Relaxed structures from a DFT study of these cases:
- an O vacancy with added 2 H near the interface of amorphous Al2O3 on amorphous InGaZn4O7
- an O vacancy near the interface of amorphous Al2O3 on amorphous InGaZn4O7

They can include metastable forms and reference structures, such as a clean host or a free molecule. Learned potentials proposed many of the starting structures, and made any amorphous part.

A periodic cell (Al52Ga11H2In11O154Zn44, charge +2), relaxed in HSE06:
274
Lattice="11 0 0 0 11 0 0 0 25.5228" pbc="T T T"
O 2.177 0.303 0
Al 3.617 1.333 0.018
Zn 3.57 4.376 0.019
Zn 0.56 1.336 0.151
O 5.514 3.879 0.152
O 8.562 7.758 0.182
Al 10.696 4.59 0.336
Zn 2.298 6.924 0.294
Zn 10.532 7.899 0.388
Zn 5.1 8.631 0.362
Ga 6.659 0.498 0.463
In 7.573 5.84 0.636
O 7.006 9.729 0.576
O 3.208 8.814 0.755
Zn 8.621 2.321 1.376
O 3.016 5.598 1.428
O 6.028 7.201 1.446
O 3.958 1.855 1.681
O 10.437 1.579 1.816
O 7.759 4.005 2.048
O 6.875 1.369 2.073
O 10.866 4.489 2.135
O 0.866 7.6 2.113
In 7.754 8.468 2.111
In 5.705 3.191 2.207
Zn 4.473 6.507 2.38
Zn 1.381 5.716 2.556
O 8.704 6.632 2.602
Zn 2.362 8.887 2.562
Zn 10.695 10.916 2.751
Ga 3.064 0.963 3.029
O 9.527 9.391 2.97
O 1.676 10.684 3.034
Zn 0.347 2.794 3.151
O 4.868 4.857 3.345
Zn 10.462 7.692 3.499
In 8.957 4.827 3.606
O 3.792 7.908 3.611
O 6.966 9.595 3.662
Zn 6.299 0.572 3.764
O 2.186 2.431 3.821
O 4.377 10.973 3.845
O 5.471 2.456 4.278
Zn 5.256 8.963 4.389
O 1.978 5.461 4.463
Ga 8.668 10.047 4.61
O 10.215 3.399 4.707
In 3.446 3.853 4.658
O 10.294 0.192 4.786
Zn 5.811 5.677 4.82
O 0.925 8.411 4.868
Zn 1.088 10.371 5.041
O 9.932 6.336 5.063
Zn 2.598 7.335 5.058
O 7.593 4.932 5.261
O 7.675 0.481 5.366
O 6.381 7.324 5.551
Zn 4.267 0.462 5.73
In 0.382 4.854 5.73
O 8.916 8.687 5.84
Zn 9.436 1.602 5.92
Ga 8.165 6.879 5.892
In 6.505 3.068 5.955
O 4.799 4.468 6.142
O 2.405 0.2 6.229
O 5.107 9.735 6.18
In 10.766 8 6.577
O 1.812 3.58 6.652
O 3.258 7.704 6.846
Zn 6.658 10.738 6.895
Zn 1.473 1.653 6.987
O 5.412 1.462 7.062
O 8.12 2.56 7.149
Zn 5.312 8.092 7.148
O 0.545 6.183 7.409
Zn 2.755 9.575 7.471
O 10.657 1.5 7.601
O 8.706 6.913 7.741
O 0.771 9.386 7.665
Zn 4.655 5.123 7.928
Zn 2.267 6.828 8.237
Ga 1.933 3.808 8.503
O 5.609 6.731 8.486
O 6.767 9.631 8.479
Zn 4.189 1.17 8.583
Zn 9.681 2.887 8.589
Zn 6.939 2.225 8.695
Zn 0.045 10.855 8.664
O 6.071 4.047 8.781
Zn 7.371 5.752 8.837
O 2.52 2.105 8.901
Zn 10.24 5.743 8.937
O 3.854 10.27 8.958
O 3.084 5.112 9.079
In 8.4 8.558 9.137
O 8.753 4.501 9.344
O 0.367 4.029 9.405
O 9.496 10.192 9.714
H 6.03 4.122 9.759
O 5.645 1.401 9.948
O 2.401 7.678 9.909
O 8.482 2.069 10.063
Zn 5.687 10.3 10.099
Zn 5.578 7.509 10.218
O 10.408 7.155 10.255
O 1.171 10.967 10.284
O 7.505 7.151 10.41
In 2.824 9.595 10.714
Ga 8.53 0.409 10.843
In 2.129 1.677 11.009
Ga 8.361 3.696 11.114
Zn 3.226 5.001 11.101
Ga 1.045 7.282 11.059
O 4.736 8.753 11.296
Ga 5.378 2.431 11.441
O 6.516 3.955 11.379
Zn 0.327 4.394 11.383
Zn 10.764 10.017 11.444
O 7.143 10.404 11.382
O 3.694 3.194 11.463
O 3.521 0.306 11.802
O 9.543 4.955 11.843
Zn 8.948 6.982 11.756
O 1.678 5.765 12.015
O 1.181 8.821 12.037
O 0.712 2.675 12.148
O 9.757 0.475 12.18
H 5.029 6.125 12.229
O 9.4 8.686 12.637
O 8.411 2.66 12.863
Zn 6.423 5.335 12.866
Zn 4.788 7.828 13.043
Zn 7.75 9.622 13.048
O 5.622 1.629 13.148
Ga 10.161 2.018 13.152
Al 4.116 0.511 13.428
O 7.983 6.263 13.612
Zn 0.002 8.583 13.707
Zn 9.645 5.286 13.811
O 3.032 7.51 13.857
Ga 7.11 2.425 14.14
Al 1.996 6.067 14.065
O 6.359 8.344 14.118
Zn 1.557 2.679 14.168
Zn 4.299 3.236 14.157
O 2.719 4.426 14.215
O 0.207 6.664 14.198
O 3.173 1.649 14.256
O 4.234 9.966 14.339
O 0.198 1.227 14.393
O 10.483 3.704 14.389
O 6.171 4.071 14.356
O 7.205 10.664 14.618
O 1.247 9.615 14.828
Al 2.859 8.897 14.947
Al 7.576 7.331 15.005
Al 5.795 9.782 15.286
Al 0.371 10.993 15.55
O 7.809 1.897 15.768
O 9.089 7.804 15.831
O 9.713 10.409 15.946
Al 8.136 0.189 15.992
O 4.321 5.684 16.008
O 1.775 5.998 15.956
Al 0.139 6.723 16.04
Al 10.742 3.764 16.113
Al 5.882 4.78 16.092
O 4.586 3.235 16.18
O 1.48 3.252 16.247
Al 2.926 4.453 16.156
O 6.788 6.383 16.224
O 5.328 0.153 16.568
O 10.084 5.406 16.564
O 3.186 8.39 16.585
O 6.427 8.908 16.702
O 0.908 0.541 17.044
O 7.389 4.157 16.988
Al 9.738 8.965 16.977
Al 4.84 1.775 17.142
O 0.336 8.188 17.064
O 9.839 2.87 17.255
Al 3.531 6.489 17.431
Al 1.614 1.995 17.534
Al 7.957 2.53 17.546
Al 8.559 5.343 17.562
O 7.744 0.038 17.732
Al 6.431 7.457 17.804
Al 1.924 8.642 17.834
O 3.279 1.528 17.946
O 3.047 4.736 17.927
Al 6.099 10.25 17.993
O 6.168 2.339 18.218
O 5.042 6.535 18.435
O 7.795 6.595 18.557
O 2.43 7.193 18.63
O 9.475 9.432 18.668
O 2.217 10.032 18.831
O 1.09 2.943 18.919
O 8.787 1.906 19.109
Al 10.2 3.07 19.114
O 9.179 4.575 19.108
O 5.967 8.813 19.067
O 5.093 0.134 19.323
Al 8.948 0.146 19.252
Al 3.329 0.331 19.251
Al 2.507 4.183 19.486
Al 5.745 3.102 19.734
O 3.945 3.114 20.102
O 6.462 4.694 20.064
O 1.141 5.288 20.074
Al 5.198 5.929 20.09
O 0.728 8.407 20.138
Al 10.001 8.507 20.064
Al 8.186 5.625 20.159
O 10.673 0.247 20.257
Al 2.028 6.954 20.334
Al 1.181 10.139 20.416
O 9.323 7.003 20.468
O 3.575 5.58 20.637
Al 5.039 8.643 20.569
O 7.753 10.799 20.555
O 2.443 0.418 20.784
Al 6.106 0.347 20.866
O 10.542 3.023 20.948
O 3.311 8.334 20.973
O 5.899 2.069 21.155
O 5.857 7.162 21.19
Al 0.577 4.356 21.424
O 9.524 9.186 21.65
Al 10.749 1.419 21.667
O 5.296 9.986 21.656
Al 4.246 2.633 21.846
O 2.195 3.757 22.048
O 8.383 5.547 22.029
O 1.836 6.633 22.136
Al 9.028 7.295 22.191
Al 8.405 10.483 22.224
O 0.949 10.073 22.353
O 9.236 1.122 22.514
Al 3.288 5.336 22.503
Al 2.348 0.317 22.572
Al 2.977 8.068 22.736
O 3.953 1.148 22.771
O 4.713 4.081 22.818
O 1.064 1.611 22.941
O 6.837 0.323 22.988
O 10.799 4.808 22.967
O 7.635 7.925 23.014
Al 5.974 7.22 23.079
O 4.212 6.83 23.162
Al 8.968 4.582 23.341
O 10.432 7.49 23.281
O 7.564 3.386 23.399
Al 10.614 9.309 23.358
Al 5.065 10.565 23.375
Al 7.901 1.664 23.524
O 3.256 9.845 23.481
Al 0.816 6.354 23.641
Al 1.64 3.266 23.765
O 8.963 9.944 23.893
Al 6.047 4.217 23.987
O 2.288 5.096 24.09
O 5.762 8.868 24.087
O 6.528 5.881 24.22
O 1.932 7.87 24.203
Al 7.702 8.886 24.547
O 3.001 2.724 24.761
Al 2.12 9.563 24.99
O 5.051 0.407 25.073
O 0.394 3.17 25.1
O 9.083 4.748 25.127
O 0.298 9.54 25.074
O 8.029 1.477 25.249
O 0.365 6.151 25.425

A periodic cell (Al52Ga11H2In11O154Zn44, charge +2), relaxed in HSE06:
274
Lattice="11 0 0 0 11 0 0 0 25.5228" pbc="T T T"
Al 3.618 1.338 0.016
Zn 3.567 4.382 0.024
Zn 0.56 1.341 0.157
O 5.514 3.889 0.155
O 8.562 7.759 0.181
Al 10.696 4.592 0.34
Zn 2.285 6.938 0.314
Zn 10.529 7.901 0.398
Zn 5.099 8.633 0.364
Ga 6.658 0.501 0.465
In 7.572 5.84 0.64
O 7.006 9.731 0.576
O 3.208 8.822 0.759
Zn 8.615 2.326 1.378
O 3.01 5.602 1.431
O 6.024 7.201 1.443
O 3.953 1.861 1.677
O 10.431 1.582 1.812
O 6.87 1.373 2.073
O 7.752 4.008 2.051
O 10.862 4.493 2.137
O 0.866 7.604 2.111
In 7.749 8.467 2.111
In 5.698 3.196 2.212
Zn 4.47 6.51 2.382
Zn 1.376 5.716 2.562
O 8.7 6.631 2.595
Zn 2.365 8.895 2.57
Zn 10.688 10.917 2.745
Ga 3.057 0.969 3.026
O 9.522 9.389 2.963
O 1.668 10.689 3.026
Zn 0.336 2.797 3.152
O 4.861 4.863 3.35
Zn 10.46 7.695 3.502
In 8.943 4.834 3.613
O 3.789 7.909 3.614
O 6.958 9.591 3.663
Zn 6.285 0.568 3.756
O 2.177 2.439 3.811
O 4.368 10.975 3.834
O 5.457 2.457 4.276
Zn 5.261 8.944 4.413
O 1.966 5.467 4.465
Ga 8.661 10.05 4.603
O 10.198 3.401 4.705
In 3.432 3.858 4.66
O 10.284 0.194 4.774
Zn 5.789 5.696 4.832
O 0.913 8.411 4.866
Zn 1.075 10.373 5.039
O 9.915 6.339 5.067
Zn 2.592 7.34 5.062
O 7.671 0.493 5.346
O 7.575 4.946 5.263
O 6.361 7.338 5.576
Zn 4.257 0.473 5.719
In 0.368 4.86 5.732
O 8.904 8.69 5.835
Zn 9.428 1.612 5.902
In 6.493 3.082 5.948
Ga 8.146 6.889 5.905
O 4.787 4.474 6.139
O 2.396 0.213 6.209
O 5.091 9.749 6.18
O 1.793 3.582 6.644
In 10.749 8.009 6.581
O 3.254 7.714 6.844
Zn 6.648 10.766 6.868
Zn 1.465 1.654 6.991
O 5.406 1.478 7.053
O 8.107 2.566 7.141
Zn 5.317 8.14 7.213
O 0.522 6.192 7.409
Zn 2.747 9.583 7.442
O 10.641 1.494 7.584
O 0.763 9.404 7.643
O 8.681 6.928 7.759
Zn 4.646 5.156 7.915
Zn 2.257 6.83 8.226
O 6.735 9.654 8.443
Ga 1.928 3.816 8.499
O 5.595 6.747 8.516
Zn 4.191 1.176 8.579
Zn 9.68 2.891 8.56
Zn 6.922 2.224 8.683
Zn 0.014 10.849 8.65
O 6.052 4.048 8.78
Zn 7.349 5.762 8.85
O 2.512 2.106 8.88
Zn 10.235 5.747 8.939
O 3.833 10.284 8.931
O 3.065 5.125 9.047
In 8.302 8.553 9.162
O 8.741 4.501 9.33
O 0.354 4.017 9.399
O 9.476 10.158 9.705
H 5.996 4.128 9.751
O 5.648 1.388 9.947
O 2.389 7.698 9.89
O 8.49 2.053 10.043
Zn 5.674 10.238 10.084
O 10.433 7.115 10.293
O 1.141 10.985 10.272
Zn 5.437 7.219 10.392
O 7.467 7.13 10.456
In 2.798 9.617 10.669
Ga 8.524 0.392 10.823
In 2.116 1.699 10.986
Ga 8.392 3.667 11.071
Zn 3.397 5.104 11.09
Ga 1.078 7.268 11.075
O 4.732 8.781 11.242
Ga 5.347 2.42 11.427
O 3.676 3.196 11.437
O 6.538 3.931 11.387
Zn 0.363 4.41 11.375
Zn 10.758 10.007 11.429
O 7.143 10.384 11.37
H 4.794 6.007 11.55
Zn 8.97 6.993 11.732
O 3.484 0.306 11.804
O 9.54 4.925 11.848
O 1.712 5.756 12.027
O 1.191 8.826 12.034
O 0.696 2.674 12.146
O 9.738 0.462 12.176
O 9.416 8.686 12.644
O 8.398 2.648 12.881
Zn 6.746 5.12 12.905
Zn 7.787 9.65 13.045
O 5.598 1.615 13.144
Ga 10.155 2.009 13.141
Zn 4.746 8.167 13.056
Al 4.084 0.522 13.419
O 8.037 6.288 13.633
Zn 0.023 8.596 13.699
Zn 9.733 5.321 13.799
O 3.073 7.525 13.859
Al 2.037 6.069 14.035
O 6.386 8.38 14.109
Ga 7.104 2.334 14.154
Zn 1.546 2.691 14.154
Zn 4.299 3.224 14.161
O 2.737 4.422 14.222
O 0.244 6.68 14.204
O 3.157 1.644 14.281
O 4.248 9.96 14.323
O 0.186 1.228 14.391
O 10.505 3.712 14.392
O 6.185 4.022 14.378
O 7.22 10.713 14.616
O 1.258 9.624 14.834
Al 7.579 7.355 15.016
Al 2.854 8.892 14.973
Al 5.819 9.814 15.297
Al 0.379 0.003 15.553
O 7.822 1.898 15.798
O 9.087 7.817 15.842
Al 8.157 0.192 16.015
O 4.334 5.676 16.015
O 1.816 6.013 15.953
Al 0.184 6.723 16.048
O 9.727 10.41 15.957
Al 10.755 3.769 16.115
Al 5.893 4.778 16.101
O 4.594 3.231 16.186
Al 2.94 4.45 16.156
O 6.778 6.392 16.21
O 1.489 3.257 16.251
O 5.335 0.157 16.569
O 10.114 5.418 16.57
O 3.2 8.404 16.603
O 6.442 8.915 16.696
O 0.916 0.55 17.047
O 7.405 4.174 16.996
Al 9.752 8.964 16.985
O 0.353 8.192 17.067
Al 4.849 1.779 17.154
O 9.847 2.888 17.262
Al 3.535 6.479 17.434
Al 1.626 2.002 17.537
Al 7.968 2.549 17.557
Al 8.59 5.348 17.57
O 7.75 0.027 17.746
Al 6.435 7.454 17.797
O 3.052 4.731 17.931
Al 1.935 8.645 17.853
O 3.289 1.529 17.953
Al 6.107 10.25 18.003
O 6.18 2.349 18.224
O 5.05 6.529 18.434
O 7.806 6.599 18.549
O 2.439 7.189 18.634
O 9.491 9.435 18.673
O 2.226 10.039 18.84
O 1.1 2.943 18.925
O 8.799 1.907 19.109
Al 10.213 3.073 19.121
O 9.19 4.58 19.117
O 5.962 8.809 19.061
O 5.104 0.14 19.328
Al 8.957 0.146 19.26
Al 3.338 0.337 19.263
Al 2.514 4.184 19.494
Al 5.752 3.105 19.742
O 3.953 3.114 20.106
O 6.47 4.698 20.066
O 1.145 5.29 20.076
Al 5.203 5.93 20.091
O 0.738 8.41 20.137
Al 10.011 8.509 20.07
Al 8.19 5.629 20.162
O 10.68 0.251 20.263
Al 2.035 6.953 20.339
Al 1.187 10.143 20.424
O 9.324 7.009 20.469
O 3.579 5.58 20.639
Al 5.042 8.643 20.57
O 7.759 10.799 20.559
O 2.448 0.422 20.792
Al 6.115 0.35 20.88
O 10.548 3.025 20.952
O 3.315 8.333 20.975
O 5.906 2.073 21.161
O 5.863 7.164 21.19
Al 0.581 4.36 21.429
Al 10.753 1.422 21.673
O 9.533 9.19 21.654
O 5.297 9.986 21.656
Al 4.25 2.636 21.852
O 2.199 3.759 22.048
O 8.388 5.551 22.031
O 1.839 6.635 22.138
Al 9.031 7.298 22.194
Al 8.412 10.483 22.229
O 0.953 10.076 22.358
O 9.239 1.125 22.517
Al 3.291 5.338 22.507
Al 2.351 0.32 22.581
Al 2.981 8.069 22.741
O 3.959 1.149 22.774
O 4.718 4.085 22.818
O 1.068 1.615 22.945
O 6.839 0.325 22.982
O 10.801 4.81 22.97
O 7.638 7.934 23.011
Al 5.979 7.223 23.081
O 4.217 6.831 23.161
Al 8.97 4.586 23.344
O 10.437 7.491 23.282
O 7.565 3.389 23.399
Al 10.618 9.31 23.364
Al 5.066 10.564 23.378
Al 7.901 1.667 23.525
O 3.26 9.845 23.482
Al 0.821 6.356 23.647
Al 1.643 3.27 23.768
O 8.966 9.947 23.896
Al 6.049 4.222 23.99
O 2.289 5.098 24.09
O 5.763 8.869 24.088
O 6.535 5.884 24.218
O 1.936 7.871 24.207
Al 7.704 8.888 24.549
O 3.008 2.73 24.756
Al 2.121 9.566 24.992
O 5.051 0.407 25.073
O 0.399 3.175 25.104
O 9.084 4.748 25.13
O 0.3 9.539 25.079
O 8.025 1.479 25.249
O 0.363 6.153 25.427
O 2.177 0.309 25.51

A periodic cell (Al52Ga11H2In11O154Zn44), relaxed in HSE06:
274
Lattice="11 0 0 0 11 0 0 0 25.5228" pbc="T T T"
Al 3.623 1.349 0.021
Zn 3.576 4.396 0.034
Zn 0.553 1.345 0.159
O 5.519 3.888 0.158
O 8.562 7.764 0.164
Al 10.692 4.593 0.317
Zn 2.25 6.969 0.335
Zn 10.518 7.91 0.416
Zn 5.088 8.636 0.356
Ga 6.647 0.5 0.495
O 7.007 9.733 0.56
In 7.573 5.83 0.656
O 3.199 8.844 0.757
Zn 8.611 2.302 1.404
O 2.988 5.617 1.413
O 5.998 7.207 1.412
O 3.957 1.851 1.682
O 10.425 1.552 1.799
O 7.754 3.981 2.043
O 6.868 1.36 2.099
O 10.863 4.479 2.096
O 0.85 7.605 2.087
In 7.735 8.453 2.098
In 5.71 3.187 2.255
Zn 4.453 6.52 2.371
Zn 1.348 5.704 2.547
O 8.629 6.579 2.534
Zn 2.352 8.896 2.578
Zn 10.685 10.897 2.768
O 9.521 9.352 2.938
Ga 3.044 0.955 3.029
O 1.66 10.677 3.027
Zn 0.308 2.795 3.135
O 4.833 4.852 3.283
Zn 10.465 7.683 3.524
In 8.893 4.819 3.631
O 3.768 7.916 3.601
O 6.945 9.608 3.605
O 4.377 0.014 3.846
O 2.153 2.435 3.764
Zn 6.293 0.653 3.859
O 5.556 2.533 4.349
O 1.921 5.463 4.431
Zn 5.275 8.948 4.391
In 3.388 3.852 4.617
Ga 8.619 10.005 4.582
O 10.165 3.393 4.651
O 10.256 0.153 4.767
Zn 5.733 5.676 4.805
O 0.875 8.371 4.865
O 9.908 6.307 4.996
Zn 2.567 7.319 5.048
Zn 1.018 10.313 5.103
O 7.549 4.995 5.288
O 7.658 0.415 5.367
O 6.318 7.354 5.458
Zn 4.22 0.428 5.742
In 0.33 4.826 5.701
O 8.874 8.626 5.775
Ga 8.077 6.853 5.889
Zn 9.373 1.507 5.956
O 4.603 4.615 6.055
O 2.367 0.148 6.213
In 6.406 3.198 6.19
O 5.113 9.731 6.167
O 1.711 3.505 6.594
In 10.686 7.944 6.59
O 3.189 7.739 6.821
Zn 6.617 10.801 6.929
O 5.322 1.437 7.024
Zn 1.442 1.582 7.001
Zn 5.239 8.091 7.115
O 8.149 2.449 7.165
O 0.475 6.138 7.385
Zn 2.692 9.565 7.521
O 10.639 1.42 7.616
O 0.694 9.395 7.581
O 8.676 6.899 7.718
Zn 4.635 5.113 7.942
O 6.192 4.028 8.196
Zn 2.226 6.78 8.177
Ga 1.865 3.754 8.441
O 5.605 6.764 8.402
O 6.759 9.726 8.509
Zn 4.213 1.166 8.605
Zn 9.657 2.839 8.575
Zn 10.989 10.796 8.684
Zn 6.959 2.366 8.817
Zn 7.255 5.613 8.827
O 2.493 2.065 8.857
O 2.982 5.082 8.929
Zn 10.178 5.707 8.942
O 3.822 10.268 8.976
In 8.252 8.488 9.137
O 0.319 3.972 9.379
O 8.718 4.462 9.374
O 9.446 10.092 9.724
O 2.326 7.706 9.82
O 5.648 1.446 9.963
O 8.511 2.044 10.117
Zn 5.659 10.216 10.137
O 10.403 7.101 10.266
Zn 5.39 7.202 10.285
O 1.144 10.917 10.283
O 7.444 7.079 10.429
In 2.826 9.547 10.738
Ga 8.504 0.353 10.819
H 4.796 5.736 10.811
In 2.135 1.638 10.968
Zn 3.35 5.059 10.985
Ga 1.058 7.22 11.033
Ga 8.384 3.688 11.151
O 4.74 8.692 11.289
Ga 5.368 2.535 11.411
O 3.635 3.167 11.423
Zn 0.377 4.364 11.358
Zn 10.731 9.908 11.395
O 7.107 10.408 11.426
O 6.578 3.96 11.485
Zn 8.93 6.953 11.733
O 3.487 0.259 11.818
O 9.592 4.927 11.856
O 1.72 5.726 11.985
O 1.184 8.76 12.026
O 0.695 2.618 12.117
O 9.732 0.368 12.177
O 9.423 8.642 12.661
O 8.482 2.628 12.925
Zn 6.519 5.305 12.964
H 5.16 6.162 13.01
O 5.604 1.667 13.143
Ga 10.189 1.909 13.084
Zn 4.89 7.823 13.066
Zn 7.804 9.644 13.061
Al 4.113 0.541 13.414
O 8.09 6.261 13.664
Zn 0.056 8.572 13.697
Zn 9.743 5.291 13.801
O 3.066 7.552 13.868
Zn 1.547 2.741 14.135
Al 2.077 6.085 14.068
O 3.153 1.672 14.245
Ga 7.143 2.354 14.153
Zn 4.341 3.232 14.156
O 0.298 6.681 14.248
O 6.466 8.427 14.152
O 2.773 4.442 14.251
O 0.188 1.255 14.416
O 10.64 3.778 14.422
O 6.253 4.003 14.438
O 4.281 10.01 14.354
O 7.247 10.764 14.626
O 1.284 9.646 14.823
Al 2.905 8.937 14.94
Al 7.641 7.351 15.006
Al 5.85 9.83 15.281
Al 0.408 0.014 15.552
O 7.861 1.923 15.827
O 9.114 7.832 15.878
Al 8.182 0.218 16.027
O 4.383 5.678 16.041
O 1.881 6.034 16.018
O 9.754 10.434 15.977
Al 10.814 3.808 16.142
Al 5.945 4.795 16.095
Al 0.239 6.737 16.074
O 4.584 3.231 16.198
Al 3.002 4.43 16.177
O 6.83 6.414 16.229
O 1.536 3.269 16.292
O 5.364 0.186 16.587
O 10.164 5.45 16.629
O 3.227 8.437 16.588
O 6.426 8.941 16.717
O 7.433 4.201 17.031
Al 9.785 8.986 16.993
O 0.95 0.552 17.053
O 0.387 8.222 17.076
Al 4.867 1.792 17.161
O 9.89 2.921 17.277
Al 3.529 6.492 17.415
Al 1.648 2.008 17.553
Al 8 2.577 17.557
Al 8.613 5.388 17.58
O 7.774 0.025 17.76
Al 6.447 7.476 17.795
Al 1.975 8.676 17.828
O 3.31 1.538 17.976
O 3.093 4.739 17.961
Al 6.121 10.263 18.002
O 6.2 2.363 18.232
O 5.047 6.577 18.441
O 7.808 6.619 18.575
O 2.449 7.218 18.631
O 9.521 9.447 18.686
O 2.243 10.047 18.856
O 1.123 2.943 18.953
O 8.824 1.918 19.105
Al 10.231 3.094 19.123
O 9.201 4.598 19.134
O 6 8.833 19.086
O 5.119 0.152 19.341
Al 8.97 0.157 19.256
Al 3.357 0.345 19.275
Al 2.531 4.192 19.509
Al 5.764 3.116 19.743
O 3.969 3.117 20.124
O 6.469 4.712 20.069
O 1.153 5.307 20.071
Al 5.204 5.947 20.08
Al 10.028 8.518 20.081
Al 8.191 5.647 20.165
O 0.752 8.42 20.169
O 10.697 0.265 20.275
Al 2.045 6.971 20.333
Al 1.201 10.154 20.433
O 9.345 7.016 20.479
O 3.587 5.587 20.642
Al 5.06 8.652 20.573
O 7.78 10.821 20.566
O 2.467 0.425 20.805
Al 6.131 0.358 20.881
O 10.549 3.042 20.959
O 3.333 8.341 20.98
O 5.93 2.082 21.165
O 5.868 7.167 21.195
Al 0.581 4.382 21.424
Al 10.763 1.439 21.677
O 9.54 9.204 21.657
O 5.312 9.996 21.661
Al 4.282 2.637 21.857
O 2.194 3.777 22.041
O 8.376 5.568 22.031
O 1.848 6.645 22.135
Al 9.036 7.31 22.197
Al 8.426 10.5 22.233
O 0.961 10.089 22.372
O 9.252 1.141 22.532
Al 3.293 5.343 22.506
Al 2.362 0.33 22.591
Al 2.992 8.073 22.742
O 3.974 1.157 22.78
O 4.722 4.088 22.824
O 1.084 1.629 22.936
O 6.85 0.332 22.985
O 10.791 4.836 22.957
O 7.64 7.948 23.007
Al 5.985 7.224 23.081
O 4.222 6.831 23.164
Al 8.963 4.597 23.337
O 10.444 7.505 23.275
O 7.565 3.392 23.396
Al 10.625 9.319 23.37
Al 5.077 10.567 23.382
Al 7.906 1.673 23.541
O 3.27 9.851 23.48
Al 0.825 6.366 23.643
Al 1.656 3.278 23.764
O 8.973 9.957 23.898
Al 6.051 4.226 24.001
O 2.287 5.101 24.084
O 5.76 8.873 24.081
O 6.543 5.887 24.214
O 1.941 7.88 24.203
Al 7.707 8.898 24.548
O 3.017 2.743 24.759
Al 2.122 9.577 24.987
O 5.053 0.411 25.075
O 0.393 3.173 25.076
O 9.079 4.752 25.115
O 0.303 9.544 25.081
O 8.011 1.481 25.262
O 0.352 6.16 25.41
O 2.177 0.326 25.48
